Relaxed structures: C2/m Nb2Se(001) on R-3c Al2O3(01-12)

3 cells of Nb2Se(001) on 3 of Al2O3(01-12), with [110] along [20-2-1]; the film is strained by +5.0% and −3.5% in the plane and −0.2% along its normal. The learned potential PET-MAD placed the film on the substrate, for up to three pairs of terminations. DFT then relaxed up to 6 Å on each side of the interface, with the rest of the substrate held and the rest of the film rigid, and the same atoms of each slab alone.

The interface (60 Al, 48 Nb, 90 O and 24 Se atoms), relaxed in r2SCAN+rVV10:
222
Lattice="4.7491 5.1145 0 -9.4981 5.1145 0 0 0 48" pbc="T T F"
O -1.608 1.017 6.928
O -5.515 3.575 6.93
O -0.766 3.575 6.93
O -6.357 6.132 6.928
O -1.608 6.132 6.928
O -5.515 8.689 6.93
Al -0.135 0.123 7.337
Al -2.239 2.68 7.337
Al -4.884 5.237 7.337
Al -0.135 5.237 7.337
Al -6.988 7.795 7.337
Al -2.239 7.795 7.337
O 0.93 1.597 7.843
O -3.304 4.154 7.843
O 1.445 4.154 7.843
O -3.819 6.712 7.843
O 0.93 6.712 7.843
O -3.304 9.268 7.843
Al -4.731 3.032 8.619
Al 0.019 3.032 8.619
Al -7.141 5.589 8.618
Al -2.392 5.589 8.618
Al 2.357 5.589 8.618
Al -4.731 8.146 8.619
O -1.639 2.291 9.067
O -5.484 4.849 9.068
O -0.735 4.849 9.068
O 4.014 4.849 9.068
O -6.388 7.406 9.067
O -1.639 7.406 9.067
O -4.013 3.118 10.345
O 0.736 3.118 10.345
O -7.86 5.676 10.344
O -3.111 5.676 10.344
O 1.638 5.676 10.344
O -4.013 8.232 10.345
Al -2.373 2.348 10.73
Al -4.75 4.905 10.731
Al -0.001 4.905 10.731
Al -7.122 7.462 10.73
Al -2.373 7.463 10.73
Al -4.75 10.02 10.731
O -0.92 1.233 11.438
O -6.203 3.791 11.438
O -1.454 3.791 11.438
O 3.295 3.791 11.438
O -5.669 6.348 11.438
O -0.92 6.348 11.438
Al -4.749 2.676 12.146
Al 0 2.676 12.146
Al -7.124 5.233 12.146
Al -2.375 5.233 12.146
Al 2.375 5.233 12.146
Al -4.749 7.79 12.146
O -3.102 1.909 12.501
O 1.647 1.909 12.501
O -4.022 4.466 12.501
O 0.727 4.466 12.501
O -3.102 7.023 12.501
O -4.022 9.58 12.501
O -0.727 2.763 13.846
O -6.396 5.32 13.846
O -1.647 5.32 13.846
O 3.102 5.32 13.846
O -5.476 7.878 13.846
O -0.727 7.878 13.846
Al -2.374 1.996 14.201
Al -4.749 4.553 14.201
Al 0 4.553 14.201
Al -7.124 7.11 14.201
Al -2.374 7.11 14.201
Al -4.749 9.668 14.201
O -3.295 3.438 14.909
O 1.454 3.438 14.909
O -8.578 5.995 14.909
O -3.829 5.995 14.909
O 0.92 5.995 14.909
O -3.295 8.553 14.909
Al 0 2.323 15.617
Al -7.124 4.881 15.617
Al -2.374 4.881 15.617
Al 2.374 4.881 15.617
Al -4.749 7.438 15.617
Al 0 7.438 15.617
O -1.647 1.556 15.973
O -5.476 4.113 15.973
O -0.727 4.113 15.973
O -6.396 6.671 15.973
O -1.647 6.671 15.973
O -5.476 9.228 15.973
O -4.022 2.411 17.318
O 0.727 2.411 17.318
O -7.851 4.968 17.318
O -3.102 4.968 17.318
O 1.647 4.968 17.318
O -4.022 7.525 17.318
Al -2.375 1.643 17.673
Al -4.749 4.201 17.673
Al 0 4.201 17.673
Al -7.124 6.758 17.673
Al -2.374 6.758 17.673
Al -4.749 9.315 17.673
O -0.92 0.529 18.372
O -1.454 3.085 18.372
O -5.672 5.64 18.373
O -0.92 5.643 18.375
O -6.205 8.199 18.376
O -1.456 8.199 18.373
Al 0.002 1.971 19.077
Al -7.125 4.52 19.089
Al -2.373 4.529 19.088
Al 2.372 4.53 19.082
Al -4.747 7.075 19.086
Al -0.003 7.088 19.087
O -4.019 3.769 19.455
O 0.729 3.763 19.462
O -7.857 6.313 19.457
O -3.102 6.316 19.474
O 1.642 6.322 19.461
O -4.021 8.862 19.465
O -0.716 2.043 20.761
O -6.395 4.587 20.78
O -1.656 4.575 20.768
O 3.099 4.612 20.759
O -5.485 7.12 20.764
O -0.72 7.169 20.766
Al -2.377 1.317 21.164
Al -4.726 3.845 21.169
Al -0.011 3.84 21.173
Al -7.137 6.383 21.163
Al -2.366 6.407 21.193
Al -4.759 8.935 21.175
O -3.295 2.733 21.899
O 1.428 2.723 21.92
O -8.577 5.257 21.879
O 0.929 5.258 21.943
O -3.312 7.831 21.95
O -3.845 5.298 21.966
Al -0.023 1.597 22.486
Al -7.051 4.162 22.538
Al 2.451 4.207 22.488
Al -0.064 6.751 22.546
Al -2.316 4.242 22.564
Al -4.87 6.772 22.554
O -1.598 5.913 22.833
O -5.553 8.439 22.839
O -0.82 3.288 22.939
O -5.428 3.387 22.889
O -6.449 5.899 22.928
O 3.118 5.94 22.879
Nb -1.286 2.18 24.85
Nb -4.559 3.926 25.072
Nb -7.512 5.739 25.101
Se 0.922 6.514 25.058
Se -2.316 8.258 25.159
Se 4.225 4.848 25.319
Se 1.204 3.15 25.405
Se -2.039 4.71 25.486
Se -5.014 6.511 25.474
Nb -0.91 6.795 27.14
Nb 2.261 5.11 27.163
Nb -4.051 8.527 27.164
Nb 0.174 1.273 27.332
Nb -2.979 2.849 27.254
Nb -6.124 4.595 27.299
Nb -0.385 3.998 27.43
Nb -6.713 7.392 27.405
Nb -3.501 5.649 27.477
Nb 3.897 4.331 29.403
Nb 0.735 6.039 29.401
Nb -2.427 7.743 29.413
Nb -1.411 2.006 29.566
Nb -4.577 3.711 29.566
Nb -7.743 5.416 29.566
Nb 1.266 3.171 29.763
Nb -1.901 4.875 29.763
Nb -5.066 6.58 29.763
Se 2.311 5.185 31.371
Se -0.855 6.89 31.371
Se -4.021 8.595 31.371
Se -0.626 3.483 31.773
Se -3.792 5.188 31.773
Se -6.958 6.893 31.773
Nb 0.044 0.918 31.912
Nb -3.122 2.623 31.912
Nb -6.288 4.327 31.912
Nb -1.05 2.642 34.231
Nb -4.215 4.346 34.231
Nb -7.382 6.051 34.231
Se 4.372 5.189 34.371
Se 1.206 6.894 34.371
Se -1.96 8.598 34.371
Se 1.434 3.486 34.774
Se -1.732 5.19 34.774
Se -4.898 6.895 34.774
Nb 2.489 5.502 36.38
Nb -0.677 7.207 36.38
Nb -3.843 8.912 36.38
Nb 0.41 1.552 36.577
Nb -2.756 3.257 36.577
Nb -5.922 4.962 36.577
Nb -0.149 4.331 36.731
Nb -3.315 6.036 36.731
Nb -6.481 7.741 36.731
Nb 4.075 4.635 38.69
Nb 0.909 6.34 38.69
Nb -2.257 8.045 38.69
Nb -1.206 2.346 38.847
Nb -4.372 4.051 38.847
Nb -7.538 5.755 38.847
Nb 1.474 3.559 39.074
Nb -1.692 5.264 39.074
Nb -4.858 6.969 39.074
Se 2.503 5.522 40.684
Se -0.662 7.227 40.684
Se -3.829 8.932 40.684
Nb 0.243 1.247 40.873
Nb -2.923 2.952 40.873
Nb -6.089 4.657 40.873
Se -0.433 3.801 41.116
Se -3.599 5.506 41.116
Se -6.765 7.211 41.116

The strained slab of C2/m Nb2Se(001) alone (48 Nb and 24 Se atoms), relaxed in r2SCAN+rVV10:
72
Lattice="4.7491 5.1145 0 -9.4981 5.1145 0 0 0 30.24" pbc="T T F"
Se 4.103 4.868 7.075
Se 0.937 6.573 7.075
Se -2.229 8.278 7.075
Nb -1.332 2.285 7.322
Nb -4.499 3.99 7.322
Nb -7.665 5.695 7.322
Se 1.165 3.145 7.458
Se -2.001 4.85 7.458
Se -5.167 6.555 7.458
Nb 2.198 5.107 9.148
Nb -0.968 6.812 9.148
Nb -4.134 8.517 9.148
Nb 0.128 1.209 9.357
Nb -3.038 2.914 9.357
Nb -6.204 4.619 9.357
Nb -0.418 4.013 9.479
Nb -3.584 5.718 9.479
Nb -6.75 7.423 9.479
Nb 3.835 4.359 11.452
Nb 0.669 6.064 11.452
Nb -2.497 7.769 11.452
Nb -1.478 2.03 11.614
Nb -4.644 3.735 11.614
Nb -7.81 5.439 11.614
Nb 1.199 3.194 11.811
Nb -1.967 4.899 11.811
Nb -5.133 6.604 11.811
Se 2.245 5.209 13.419
Se -0.921 6.913 13.419
Se -4.087 8.618 13.419
Se -0.692 3.507 13.82
Se -3.858 5.212 13.82
Se -7.024 6.917 13.82
Nb -0.023 0.941 13.96
Nb -3.189 2.646 13.96
Nb -6.355 4.351 13.96
Nb -1.116 2.665 16.279
Nb -4.282 4.37 16.279
Nb -7.448 6.075 16.279
Se 4.305 5.212 16.419
Se 1.139 6.917 16.419
Se -2.027 8.622 16.419
Se 1.368 3.509 16.822
Se -1.798 5.214 16.822
Se -4.964 6.919 16.822
Nb 2.422 5.526 18.428
Nb -0.744 7.231 18.428
Nb -3.91 8.936 18.428
Nb 0.343 1.576 18.625
Nb -2.823 3.28 18.625
Nb -5.989 4.985 18.625
Nb -0.215 4.354 18.778
Nb -3.381 6.059 18.778
Nb -6.547 7.764 18.778
Nb 4.008 4.659 20.738
Nb 0.842 6.364 20.738
Nb -2.324 8.069 20.738
Nb -1.273 2.369 20.894
Nb -4.439 4.074 20.894
Nb -7.605 5.779 20.894
Nb 1.408 3.583 21.121
Nb -1.758 5.288 21.121
Nb -4.924 6.992 21.121
Se 2.437 5.545 22.731
Se -0.729 7.25 22.731
Se -3.895 8.955 22.731
Nb 0.176 1.271 22.921
Nb -2.99 2.976 22.921
Nb -6.156 4.681 22.921
Se -0.499 3.824 23.164
Se -3.665 5.529 23.164
Se -6.831 7.234 23.164
